Relaxed structures from a DFT study of Sb on N's site in Si3N4 (P63/m)

They can include metastable forms and reference structures, such as a clean host or a free molecule. Learned potentials proposed many of the starting structures, and made any amorphous part.

A periodic cell (N95SbSi72, charge +2), relaxed in HSE06:
168
Lattice="0 -13.173 0 11.4082 -6.5865 0 -3.8027 6.5865 11.6245" pbc="T T T"
Si 10.3 -16.53 0.722
N 8.796 -15.491 0.723
Si 5.437 -14.68 0.724
Si 10.048 -14.096 0.719
N 5.216 -12.967 0.723
Sb 0.439 -12.355 0.731
N 8.983 -11.151 0.717
Si 7.373 -10.497 0.721
N 4.803 -8.76 0.725
N 7.595 -8.788 0.728
N -0.065 -8.646 0.722
Si 1.585 -8.089 0.724
Si 9.187 -8.137 0.727
Si 6.217 -7.751 0.729
N 1.388 -6.369 0.725
N 8.956 -6.392 0.726
N 5.172 -4.656 0.732
Si 3.603 -3.947 0.728
N 1.09 -2.174 0.729
N 3.889 -2.25 0.724
Si 2.553 -1.209 0.729
N 10.294 -17.513 2.143
Si 7.807 -15.87 2.233
N 6.288 -15.1 2.169
N 2.558 -13.436 2.204
N 9.932 -13.3 2.201
Si 5.177 -12.023 2.18
Si 9.809 -11.562 2.184
N 3.783 -10.977 2.183
N 6.574 -10.996 2.177
Si 3.998 -9.26 2.176
N 2.391 -8.588 2.165
N 10.055 -8.545 2.173
N 6.206 -6.803 2.18
Si 8.899 -5.474 2.198
Si 1.38 -5.419 2.182
Si 5.984 -5.094 2.184
N 0.011 -4.365 2.173
N 2.79 -4.416 2.182
N 7.575 -4.393 2.174
Si 0.247 -2.656 2.182
Si 2.23 -11.704 2.318
N 8.643 -15.358 3.637
Si 5.421 -14.684 3.642
Si 10.02 -14.299 3.636
N 5.22 -12.966 3.635
N 8.977 -11.152 3.632
Si -0.213 -10.473 3.643
Si 7.378 -10.486 3.632
N -0.014 -8.764 3.594
N 4.809 -8.759 3.622
N 7.605 -8.775 3.628
Si 1.587 -8.1 3.629
Si 9.204 -8.122 3.636
Si 6.219 -7.746 3.636
N 1.399 -6.379 3.624
N 9.031 -6.386 3.636
N 5.181 -4.633 3.632
Si 3.602 -3.929 3.639
N 1.04 -2.161 3.64
N 3.848 -2.223 3.647
N 1.351 -11.217 3.719
Si 2.474 -1.188 3.667
Si 5.183 -12.017 5.089
Si 2.212 -11.666 5.148
N 3.797 -10.98 5.093
N 6.575 -10.985 5.083
Si 4.009 -9.263 5.078
N 2.423 -8.557 5.074
N -1.412 -6.778 5.077
N 6.201 -6.793 5.081
Si 1.38 -5.429 5.083
Si 8.99 -5.43 5.095
Si 6.017 -5.07 5.085
Si -1.591 -5.047 5.067
N 0.003 -4.384 5.075
N 2.784 -4.414 5.084
N 7.61 -4.393 5.075
Si 0.221 -2.668 5.091
Si 7.828 -2.68 5.103
N -1.367 -1.966 5.087
N 6.254 -1.963 5.088
N 2.421 -0.215 5.104
N -1.027 2.189 5.082
N 8.64 -15.349 6.541
N 5.221 -12.968 6.539
N 8.97 -11.201 6.506
Si -0.211 -10.498 6.545
Si 7.389 -10.49 6.531
N 0.008 -8.784 6.52
N 4.826 -8.763 6.525
N 7.607 -8.776 6.547
Si 1.597 -8.104 6.531
Si 9.199 -8.104 6.539
Si -1.369 -7.74 6.526
Si 6.226 -7.737 6.532
N 1.407 -6.381 6.532
N 9.017 -6.379 6.54
N 5.181 -4.609 6.528
Si 3.594 -3.912 6.535
N 1.022 -2.173 6.547
N 3.814 -2.199 6.546
Si 5.404 -1.521 6.541
N 1.369 -11.212 6.578
Si 2.432 -1.163 6.556
Si -1.592 -5.073 7.933
Si 5.187 -12.018 7.983
N 3.804 -10.982 8.006
N 6.575 -10.979 7.993
Si 4.021 -9.267 7.968
N 2.446 -8.551 7.983
N -1.384 -6.796 7.977
N 6.187 -6.776 7.981
Si 1.379 -5.43 7.981
Si 6.015 -5.045 7.979
N -0.006 -4.391 7.985
N 2.779 -4.407 7.985
N 7.61 -4.383 7.991
Si 0.206 -2.674 7.992
Si 7.83 -2.668 7.994
N -1.382 -1.97 7.997
N 6.245 -1.965 7.994
N 2.404 -0.212 8.005
Si -2.423 1.158 7.991
Si 2.214 1.508 8.013
N -1.022 2.177 7.995
Si 7.388 -10.47 9.431
N 0.043 -8.807 9.428
N 4.836 -8.769 9.431
Si 1.617 -8.096 9.431
Si -1.33 -7.77 9.414
Si 6.214 -7.71 9.425
N 1.414 -6.378 9.437
N -2.455 -4.627 9.361
N 5.178 -4.566 9.422
Si 3.578 -3.902 9.434
Si -2.217 -1.513 9.442
Si 5.402 -1.537 9.443
Si 2.418 -1.163 9.449
N -2.404 0.209 9.449
N 5.228 0.199 9.442
Si -0.203 2.66 9.441
N -2.76 4.425 9.443
N 7.589 -8.761 9.473
N 1.006 -2.173 9.452
N 3.804 -2.191 9.455
N 1.374 1.952 9.459
Si 4.003 -9.284 10.837
Si -1.577 -5.111 10.764
N 3.769 -10.98 10.904
N 6.483 -10.921 10.924
N 2.485 -8.513 10.902
N -1.253 -6.845 10.88
N 6.128 -6.713 10.861
Si 1.374 -5.435 10.891
Si 6.006 -4.975 10.873
N -0.02 -4.389 10.895
N 2.773 -4.411 10.891
N 7.616 -4.365 10.897
Si 0.195 -2.672 10.898
N -1.412 -2 10.907
N 6.253 -1.958 10.907
N 2.403 -0.217 10.903
Si 5.095 1.113 10.877
Si -2.423 1.168 10.892
Si 2.18 1.492 10.904
N -1.014 2.172 10.898
Si -3.555 3.931 10.9

A periodic cell (N95SbSi72), relaxed in HSE06:
168
Lattice="0 -13.173 0 11.4082 -6.5865 0 -3.8027 6.5865 11.6245" pbc="T T T"
Si 10.724 -16.795 0.724
N 8.666 -15.388 0.722
Si 5.429 -14.693 0.724
Si 2.533 -14.338 0.726
Si 9.967 -14.204 0.717
N 5.246 -12.968 0.723
Sb 0.584 -12.176 0.727
N 8.991 -11.16 0.714
Si 7.397 -10.483 0.719
N 4.812 -8.77 0.726
N 7.617 -8.769 0.729
N -0.064 -8.638 0.719
Si 1.572 -8.087 0.723
Si 9.205 -8.073 0.728
Si 6.222 -7.753 0.732
N 1.414 -6.361 0.726
N 8.967 -6.337 0.727
N 5.119 -4.68 0.735
Si 3.576 -3.925 0.731
N 1.096 -2.179 0.727
N 3.865 -2.237 0.726
Si 7.819 -15.862 2.197
N 6.254 -15.126 2.18
N 9.945 -13.323 2.186
Si 5.202 -12.03 2.181
Si 9.816 -11.596 2.173
N 3.819 -10.978 2.206
N 6.594 -10.991 2.17
Si 4.002 -9.263 2.179
N 2.4 -8.581 2.165
N 10.06 -8.523 2.173
N 6.19 -6.808 2.182
Si 1.376 -5.418 2.181
Si 8.882 -5.408 2.212
Si 5.955 -5.095 2.181
N 0.007 -4.362 2.173
N 2.774 -4.402 2.193
N 7.512 -4.386 2.174
Si 0.248 -2.647 2.176
N 10.106 -17.361 2.298
N 2.651 -13.461 2.258
Si 2.279 -11.742 2.337
N 8.596 -15.307 3.644
Si 5.42 -14.698 3.642
Si 10.01 -14.309 3.622
N 5.246 -12.972 3.64
N 8.985 -11.163 3.623
Si 7.391 -10.487 3.624
N -0.012 -8.764 3.621
N 4.812 -8.759 3.629
N 7.61 -8.775 3.626
Si 1.582 -8.106 3.627
Si 9.204 -8.101 3.629
Si 6.222 -7.746 3.636
N 1.404 -6.379 3.625
N 9.002 -6.377 3.638
N 5.155 -4.665 3.642
N 1.044 -2.162 3.642
N 1.35 -11.223 3.723
Si -0.245 -10.477 3.652
Si 3.594 -3.94 3.65
N 3.854 -2.248 3.694
Si 2.495 -1.205 3.684
Si 5.186 -12.021 5.086
Si 2.204 -11.67 5.149
N 3.797 -10.986 5.099
N 6.579 -10.986 5.07
Si 4.01 -9.267 5.081
N 2.426 -8.558 5.074
N -1.404 -6.78 5.07
N 6.203 -6.796 5.085
Si 1.374 -5.436 5.084
Si 8.984 -5.426 5.094
Si -1.588 -5.055 5.058
Si 6.016 -5.073 5.084
N 0.003 -4.384 5.074
N 2.775 -4.42 5.097
N 7.604 -4.387 5.078
Si 0.22 -2.667 5.086
Si 7.818 -2.669 5.093
N -1.365 -1.957 5.082
N 6.237 -1.973 5.102
N 2.425 -0.221 5.119
N -1.026 2.178 5.112
N 8.632 -15.345 6.538
N 5.217 -12.969 6.539
N 8.975 -11.204 6.494
Si 7.393 -10.495 6.517
N 0.003 -8.791 6.515
N 4.825 -8.763 6.527
N 7.609 -8.781 6.533
Si 1.591 -8.112 6.528
Si 9.199 -8.104 6.536
Si -1.37 -7.745 6.512
Si 6.228 -7.741 6.535
N 1.406 -6.387 6.532
N 9.005 -6.382 6.542
N 5.178 -4.615 6.53
Si 3.592 -3.915 6.54
N 1.021 -2.177 6.547
Si 5.398 -1.521 6.548
N 1.37 -11.217 6.587
Si -0.212 -10.506 6.554
N 3.809 -2.203 6.564
Si 2.431 -1.166 6.565
Si -1.599 -5.08 7.93
Si 5.185 -12.013 7.984
N 3.803 -10.976 8.007
N 6.579 -10.987 7.96
Si 4.015 -9.257 7.977
N 2.434 -8.562 7.971
N -1.377 -6.804 7.96
N 6.196 -6.779 7.98
Si 1.382 -5.437 7.983
Si 6.015 -5.053 7.98
N -0.006 -4.399 7.978
N 2.78 -4.408 7.99
N 7.607 -4.382 7.989
Si 0.205 -2.681 7.993
Si 7.827 -2.665 7.994
N -1.377 -1.968 7.993
N 6.242 -1.959 8.001
N 2.406 -0.214 8.01
Si -2.431 1.153 7.992
Si 2.216 1.507 8.022
N -1.031 2.167 7.995
Si 7.36 -10.474 9.421
N 0.051 -8.835 9.384
N 7.593 -8.76 9.439
N 4.793 -8.719 9.424
Si 1.618 -8.113 9.432
Si -1.307 -7.791 9.393
Si 6.206 -7.719 9.434
N 1.442 -6.386 9.43
N -2.454 -4.634 9.355
N 5.183 -4.578 9.424
Si 3.589 -3.904 9.438
N 1.009 -2.174 9.447
Si -2.222 -1.518 9.442
N 5.203 0.209 9.441
Si -0.21 2.646 9.439
N -2.757 4.425 9.438
N 3.808 -2.192 9.459
Si 5.402 -1.516 9.452
Si 2.42 -1.164 9.455
N -2.402 0.208 9.45
N 1.351 1.92 9.457
Si -1.524 -5.155 10.741
N 6.304 -10.773 10.775
N -1.152 -6.874 10.819
Si 5.08 -11.995 10.866
N 3.711 -10.973 10.908
Si 4.017 -9.276 10.873
N 2.452 -8.54 10.893
N 6.142 -6.736 10.871
Si 1.399 -5.444 10.889
Si 6.013 -5.009 10.878
N 0.016 -4.392 10.871
N 2.792 -4.406 10.893
N 7.612 -4.362 10.894
Si 0.199 -2.677 10.897
N -1.403 -1.993 10.904
N 6.258 -1.937 10.908
N 2.388 -0.223 10.907
Si -2.428 1.169 10.895
Si 2.153 1.49 10.915
N -1.03 2.184 10.894
Si -3.555 3.94 10.902

A periodic cell (N95SbSi72), relaxed in HSE06:
168
Lattice="0 -13.173 0 11.4082 -6.5865 0 -3.8027 6.5865 11.6245" pbc="T T T"
Si 10.72 -16.795 0.725
N 8.661 -15.388 0.723
Si 5.424 -14.693 0.725
Si 2.528 -14.338 0.727
Si 9.962 -14.204 0.718
N 5.241 -12.967 0.724
Sb 0.579 -12.175 0.727
N 8.986 -11.16 0.715
Si 7.392 -10.483 0.72
N 4.807 -8.77 0.727
N 7.612 -8.769 0.73
N -0.069 -8.638 0.72
Si 1.567 -8.087 0.724
Si 9.2 -8.073 0.729
Si 6.217 -7.753 0.733
N 1.409 -6.36 0.726
N 8.962 -6.337 0.728
N 5.114 -4.68 0.736
Si 3.571 -3.924 0.732
N 1.091 -2.178 0.728
N 3.86 -2.236 0.727
Si 7.814 -15.862 2.198
N 6.249 -15.126 2.181
N 9.941 -13.322 2.187
Si 5.197 -12.029 2.182
Si 9.811 -11.596 2.174
N 3.814 -10.978 2.206
N 6.589 -10.991 2.17
Si 3.997 -9.263 2.18
N 2.395 -8.58 2.166
N 10.056 -8.522 2.174
N 6.185 -6.808 2.183
Si 1.371 -5.417 2.182
Si 8.877 -5.408 2.213
Si 5.95 -5.095 2.181
N 0.002 -4.362 2.174
N 2.769 -4.402 2.194
N 7.507 -4.386 2.175
Si 0.243 -2.646 2.177
N 10.101 -17.361 2.299
N 2.646 -13.46 2.259
Si 2.274 -11.741 2.338
N 8.591 -15.306 3.645
Si 5.415 -14.698 3.643
Si 10.005 -14.309 3.623
N 5.241 -12.971 3.641
N 8.98 -11.162 3.623
Si 7.386 -10.487 3.625
N -0.017 -8.763 3.622
N 4.807 -8.759 3.629
N 7.605 -8.775 3.627
Si 1.577 -8.106 3.628
Si 9.199 -8.1 3.63
Si 6.217 -7.746 3.637
N 1.399 -6.379 3.625
N 8.997 -6.377 3.639
N 5.15 -4.665 3.643
N 1.039 -2.162 3.642
N 1.345 -11.223 3.724
Si -0.25 -10.476 3.653
Si 3.589 -3.939 3.651
N 3.849 -2.248 3.695
Si 2.49 -1.204 3.685
Si 5.181 -12.021 5.087
Si 2.199 -11.669 5.15
N 3.792 -10.985 5.1
N 6.574 -10.986 5.071
Si 4.005 -9.267 5.082
N 2.421 -8.557 5.075
N -1.409 -6.779 5.07
N 6.198 -6.796 5.086
Si 1.369 -5.435 5.085
Si 8.979 -5.426 5.095
Si -1.593 -5.055 5.059
Si 6.011 -5.073 5.085
N -0.002 -4.383 5.075
N 2.77 -4.42 5.098
N 7.599 -4.387 5.079
Si 0.215 -2.666 5.087
Si 7.813 -2.668 5.094
N -1.37 -1.957 5.083
N 6.232 -1.973 5.103
N 2.42 -0.221 5.12
N -1.031 2.178 5.113
N 8.627 -15.345 6.539
N 5.212 -12.968 6.54
N 8.97 -11.203 6.495
Si 7.388 -10.495 6.518
N -0.002 -8.791 6.515
N 4.82 -8.763 6.528
N 7.604 -8.781 6.534
Si 1.586 -8.112 6.529
Si 9.194 -8.104 6.537
Si -1.375 -7.744 6.513
Si 6.223 -7.741 6.536
N 1.401 -6.387 6.532
N 9 -6.382 6.542
N 5.173 -4.615 6.531
Si 3.587 -3.915 6.541
N 1.016 -2.177 6.548
Si 5.393 -1.521 6.549
N 1.365 -11.217 6.588
Si -0.217 -10.505 6.555
N 3.804 -2.203 6.565
Si 2.426 -1.165 6.566
Si -1.604 -5.08 7.931
Si 5.18 -12.012 7.985
N 3.798 -10.975 8.007
N 6.574 -10.986 7.96
Si 4.01 -9.257 7.978
N 2.429 -8.561 7.972
N -1.382 -6.803 7.961
N 6.191 -6.778 7.981
Si 1.377 -5.436 7.984
Si 6.01 -5.052 7.981
N -0.011 -4.398 7.979
N 2.775 -4.408 7.991
N 7.602 -4.381 7.99
Si 0.2 -2.681 7.993
Si 7.822 -2.664 7.995
N -1.382 -1.967 7.993
N 6.237 -1.959 8.002
N 2.401 -0.214 8.011
Si -2.436 1.154 7.993
Si 2.211 1.508 8.023
N -1.036 2.167 7.996
Si 7.355 -10.473 9.422
N 0.046 -8.835 9.384
N 7.588 -8.76 9.44
N 4.788 -8.719 9.425
Si 1.612 -8.112 9.433
Si -1.312 -7.79 9.394
Si 6.201 -7.719 9.434
N 1.437 -6.386 9.431
N -2.459 -4.634 9.356
N 5.178 -4.578 9.425
Si 3.584 -3.903 9.438
N 1.004 -2.174 9.448
Si -2.227 -1.517 9.443
N 5.198 0.21 9.441
Si -0.215 2.647 9.44
N -2.762 4.425 9.439
N 3.803 -2.192 9.459
Si 5.397 -1.515 9.453
Si 2.415 -1.164 9.456
N -2.407 0.209 9.451
N 1.346 1.921 9.458
Si -1.529 -5.155 10.742
N 6.299 -10.773 10.776
N -1.157 -6.874 10.82
Si 5.075 -11.994 10.867
N 3.706 -10.973 10.908
Si 4.012 -9.276 10.874
N 2.447 -8.539 10.894
N 6.137 -6.735 10.872
Si 1.394 -5.443 10.89
Si 6.008 -5.009 10.879
N 0.011 -4.391 10.872
N 2.787 -4.406 10.894
N 7.607 -4.361 10.894
Si 0.194 -2.677 10.898
N -1.408 -1.993 10.905
N 6.253 -1.937 10.909
N 2.383 -0.223 10.908
Si -2.433 1.169 10.896
Si 2.148 1.491 10.916
N -1.035 2.185 10.895
Si -3.56 3.941 10.903

A periodic cell (N95SbSi72, charge -2), relaxed in HSE06:
168
Lattice="0 -13.173 0 11.4082 -6.5865 0 -3.8027 6.5865 11.6245" pbc="T T T"
Si 10.347 -16.922 0.726
N 8.618 -15.343 0.726
Si 5.398 -14.693 0.729
Si 2.477 -14.304 0.729
Si 9.983 -14.238 0.714
N 5.213 -12.967 0.725
Sb 0.509 -12.116 0.73
N 8.978 -11.196 0.707
Si 7.369 -10.545 0.71
N 7.567 -8.85 0.725
N -0.146 -8.763 0.719
N 4.791 -8.778 0.725
Si 1.47 -8.177 0.72
Si 9.16 -8.168 0.729
Si 6.22 -7.769 0.733
N 8.868 -6.503 0.731
N 1.376 -6.416 0.724
N 5.122 -4.662 0.741
Si 3.575 -3.916 0.741
N 1.082 -2.199 0.727
N 3.825 -2.218 0.733
Si 8.987 -5.293 2.016
Si 7.797 -15.856 2.205
N 6.226 -15.117 2.187
N 9.97 -13.336 2.183
Si 5.165 -12.04 2.192
Si 9.82 -11.615 2.162
N 3.794 -10.98 2.213
N 6.579 -11.033 2.168
Si 3.979 -9.265 2.176
N 2.368 -8.601 2.164
N 10.039 -8.588 2.174
N 6.157 -6.814 2.175
Si 1.376 -5.444 2.167
Si 5.98 -5.091 2.178
N 0.011 -4.383 2.164
N 2.77 -4.417 2.192
N 7.513 -4.369 2.188
Si 0.234 -2.663 2.173
N 2.63 -13.442 2.27
Si 2.231 -11.724 2.343
N 10.153 -17.3 2.519
Si 10.013 -14.312 3.624
N 8.985 -11.178 3.606
Si 7.395 -10.487 3.596
N 4.805 -8.761 3.624
N 7.608 -8.774 3.608
Si 1.591 -8.098 3.637
Si 9.199 -8.048 3.603
Si 6.221 -7.744 3.624
N 1.429 -6.373 3.626
N 9.018 -6.343 3.58
N 5.156 -4.662 3.64
Si 3.594 -3.947 3.646
N 1.038 -2.161 3.634
N 8.567 -15.259 3.652
Si 5.404 -14.699 3.653
N 5.22 -12.976 3.659
N 0.008 -8.728 3.702
N 3.838 -2.251 3.696
Si 2.485 -1.197 3.685
N 1.378 -11.203 3.773
Si -0.205 -10.445 3.761
N 6.59 -10.992 5.037
Si 9.009 -5.418 5.037
Si -1.579 -5.055 5.04
Si 5.196 -12.023 5.109
N 3.816 -10.981 5.124
Si 4.02 -9.265 5.087
N 2.441 -8.55 5.083
N -1.398 -6.775 5.074
N 6.198 -6.791 5.075
Si 1.381 -5.429 5.079
Si 6.031 -5.065 5.074
N 0.01 -4.377 5.058
N 2.781 -4.417 5.099
N 7.614 -4.376 5.078
Si 0.211 -2.655 5.077
Si 7.812 -2.659 5.094
N 6.224 -1.971 5.115
N -1.366 -1.941 5.065
N 2.426 -0.22 5.131
Si 2.227 -11.665 5.178
N -1.001 2.179 5.198
N 8.623 -15.331 6.544
N 8.997 -11.19 6.471
Si 7.41 -10.49 6.466
N 0.009 -8.789 6.548
N 4.831 -8.751 6.53
N 7.619 -8.774 6.495
Si 1.594 -8.111 6.532
Si 9.203 -8.084 6.516
Si -1.368 -7.746 6.513
Si 6.238 -7.734 6.526
N 1.412 -6.384 6.525
N 9.001 -6.367 6.523
N 5.185 -4.609 6.523
Si 3.6 -3.911 6.539
N 1.024 -2.175 6.54
N 5.218 -12.96 6.567
N 1.396 -11.207 6.62
Si -0.194 -10.508 6.609
N 3.809 -2.2 6.572
Si 5.396 -1.507 6.567
Si 2.433 -1.162 6.575
N 6.606 -10.984 7.877
Si -1.581 -5.077 7.909
Si 5.218 -12.008 8.05
N 3.823 -10.967 8.022
Si 4.021 -9.251 7.985
N 2.431 -8.561 7.975
N -1.375 -6.803 7.957
N 6.199 -6.769 7.968
Si 1.389 -5.436 7.977
Si 6.017 -5.049 7.975
N 0.01 -4.394 7.956
N 2.789 -4.412 7.986
N 7.606 -4.373 7.989
Si 0.208 -2.676 7.986
Si 7.814 -2.653 8
N -1.364 -1.951 7.973
N 6.231 -1.952 8.018
N 2.402 -0.214 8.022
Si -2.43 1.16 7.98
N -1.027 2.166 8.031
Si 2.242 1.514 8.052
Si 7.4 -10.439 9.316
N -2.426 -4.611 9.313
N 0.038 -8.84 9.402
N 4.769 -8.67 9.424
N 7.612 -8.722 9.355
Si 1.605 -8.116 9.434
Si -1.317 -7.785 9.399
Si 6.21 -7.718 9.425
N 1.419 -6.391 9.419
N 5.179 -4.595 9.422
Si 3.592 -3.904 9.44
N 0.999 -2.177 9.45
Si -2.214 -1.504 9.424
N -2.385 0.218 9.441
N -2.767 4.428 9.444
N 3.804 -2.192 9.466
Si 5.395 -1.465 9.479
Si 2.417 -1.163 9.47
N 5.224 0.241 9.507
N 1.356 1.922 9.475
Si -0.208 2.636 9.47
N 6.349 -10.71 10.557
Si -1.573 -5.138 10.741
N -1.172 -6.856 10.813
N 3.712 -10.956 10.902
Si 3.998 -9.27 10.872
N 2.427 -8.531 10.897
N 6.166 -6.747 10.869
Si 1.362 -5.453 10.883
Si 6.015 -5.027 10.873
N -0.01 -4.393 10.867
N 2.777 -4.446 10.875
N 7.615 -4.381 10.893
Si 0.173 -2.678 10.899
Si 7.839 -2.662 10.904
N -1.436 -2.011 10.899
N 6.234 -2.004 10.908
N 2.356 -0.23 10.918
Si -2.43 1.142 10.904
Si 2.18 1.494 10.931
N -1.034 2.166 10.917
Si 5.188 -11.878 11.071

A periodic cell (N95SbSi72, charge -2), relaxed in HSE06:
168
Lattice="0 -13.173 0 11.4082 -6.5865 0 -3.8027 6.5865 11.6245" pbc="T T T"
Sb 10.765 -6.709 0.266
Si 11.123 -17.024 0.74
N 8.627 -15.352 0.723
Si 5.416 -14.712 0.72
Si 10.014 -14.304 0.719
N 5.225 -12.982 0.715
N 8.968 -11.235 0.726
N 1.363 -11.124 0.722
Si 7.401 -10.507 0.712
N 4.777 -8.777 0.724
N 7.529 -8.802 0.745
N -0.002 -8.734 0.742
Si 1.599 -8.128 0.743
Si 6.171 -7.756 0.734
N 1.49 -6.408 0.748
N 5.199 -4.614 0.725
Si 3.616 -3.919 0.734
N 0.995 -2.235 0.718
N 3.811 -2.202 0.728
Si 2.411 -1.184 0.718
Si 8.944 -7.895 1.199
Si 9.061 -5.641 2.132
N 10.316 -17.446 2.232
Si 7.861 -15.942 2.171
N 6.257 -15.192 2.161
N 2.36 -13.384 2.163
N 9.989 -13.379 2.184
Si 5.184 -12.026 2.159
Si 9.808 -11.653 2.18
Si 2.179 -11.645 2.17
N 3.789 -11 2.169
N 6.582 -11.004 2.171
Si 3.999 -9.284 2.183
N 2.421 -8.582 2.202
N 6.083 -6.813 2.187
Si 1.407 -5.448 2.182
Si 6.036 -5.086 2.178
N 7.645 -4.492 2.161
N 0.014 -4.442 2.183
N 2.803 -4.416 2.182
Si 0.165 -2.724 2.199
N 9.949 -8.796 2.386
N 8.625 -15.359 3.628
Si 5.41 -14.708 3.596
Si 10.02 -14.329 3.63
N 5.215 -12.979 3.601
N 1.351 -11.201 3.632
N 8.955 -11.245 3.642
Si -0.237 -10.461 3.647
Si 7.394 -10.494 3.619
N 4.811 -8.788 3.633
Si 1.598 -8.105 3.648
Si 6.199 -7.748 3.634
N 1.443 -6.382 3.639
N 5.196 -4.6 3.63
Si 3.606 -3.907 3.629
N 1.015 -2.194 3.638
N 3.804 -2.189 3.613
Si 2.406 -1.163 3.621
N 0.011 -8.75 3.672
N 7.583 -8.774 3.673
Si 9.192 -8.106 3.744
N 9.134 -6.381 3.771
Si 5.18 -12.016 5.044
N 6.237 -1.971 5.047
Si 2.196 -11.654 5.076
N 3.792 -10.985 5.062
N 6.578 -10.991 5.067
Si 4.013 -9.273 5.085
N 2.435 -8.558 5.097
N -1.41 -6.796 5.089
N 6.181 -6.788 5.08
Si 1.389 -5.427 5.081
Si 9.023 -5.41 5.141
Si -1.597 -5.075 5.084
Si 6.026 -5.059 5.081
N -0.001 -4.4 5.084
N 2.791 -4.405 5.079
N 7.616 -4.39 5.108
Si 0.207 -2.682 5.099
Si 7.824 -2.676 5.081
N 2.376 -0.208 5.075
N -1.013 2.23 5.128
N -1.372 -1.998 5.18
N 8.63 -15.346 6.532
N 5.205 -12.956 6.48
N 1.382 -11.196 6.54
N 8.974 -11.212 6.536
Si 7.395 -10.49 6.514
N 4.832 -8.764 6.526
N 7.615 -8.774 6.535
Si 1.601 -8.098 6.543
Si -1.381 -7.741 6.542
Si 6.233 -7.738 6.53
N 1.42 -6.375 6.532
N 5.177 -4.612 6.528
Si 3.597 -3.901 6.532
N 1.035 -2.19 6.546
N 3.807 -2.186 6.506
Si 5.401 -1.505 6.487
Si 2.425 -1.154 6.533
Si -0.198 -10.477 6.562
N 0.013 -8.764 6.567
Si 9.205 -8.092 6.591
N 9.029 -6.366 6.597
Si 5.19 -12.022 7.941
N 6.238 -1.945 7.901
N 3.81 -10.969 7.962
N 6.584 -10.972 7.959
Si 4.028 -9.257 7.982
N 2.445 -8.548 7.986
N -1.399 -6.788 7.994
N 6.206 -6.786 7.97
Si 1.384 -5.428 7.983
Si -1.599 -5.066 7.993
Si 6.009 -5.067 7.983
N -0.002 -4.395 7.989
N 2.776 -4.403 7.975
N 7.601 -4.384 8.014
Si 0.224 -2.681 7.998
Si 7.805 -2.659 7.993
N -1.355 -1.977 8.018
N 2.381 -0.205 7.986
Si -2.413 1.178 8.029
Si 2.223 1.521 7.988
N -1.003 2.19 8.01
N 5.182 0.192 9.349
Si 7.399 -10.418 9.398
N 4.823 -8.734 9.425
N 7.632 -8.715 9.386
Si 1.62 -8.103 9.443
Si -1.351 -7.748 9.443
Si 6.227 -7.709 9.44
N 1.422 -6.381 9.431
N 5.132 -4.704 9.416
N -2.443 -4.605 9.438
Si 3.594 -3.92 9.435
N 3.79 -2.209 9.399
Si 5.416 -1.575 9.408
Si 2.436 -1.163 9.442
N 1.389 1.968 9.441
N -2.704 4.366 9.414
N 0.037 -8.778 9.455
N 1.02 -2.179 9.453
Si -2.186 -1.505 9.453
N -2.324 0.209 9.459
Si -0.191 2.683 9.455
N 6.224 -2.403 10.59
Si 5.242 -11.969 10.81
N 6.521 -10.727 10.815
Si 7.811 -2.779 10.813
N 3.805 -10.981 10.861
Si 4.043 -9.268 10.887
N 2.451 -8.558 10.889
N -1.356 -6.795 10.901
N 6.188 -6.774 10.893
Si 1.377 -5.44 10.889
Si -1.617 -5.064 10.899
Si 6.029 -5.012 10.882
N 7.673 -4.49 10.918
N -0.012 -4.407 10.888
N 2.774 -4.416 10.887
Si 0.199 -2.693 10.893
N -1.38 -1.987 10.904
N 2.385 -0.215 10.904
Si -2.358 1.114 10.923
Si 2.225 1.513 10.895
N -0.981 2.168 10.908
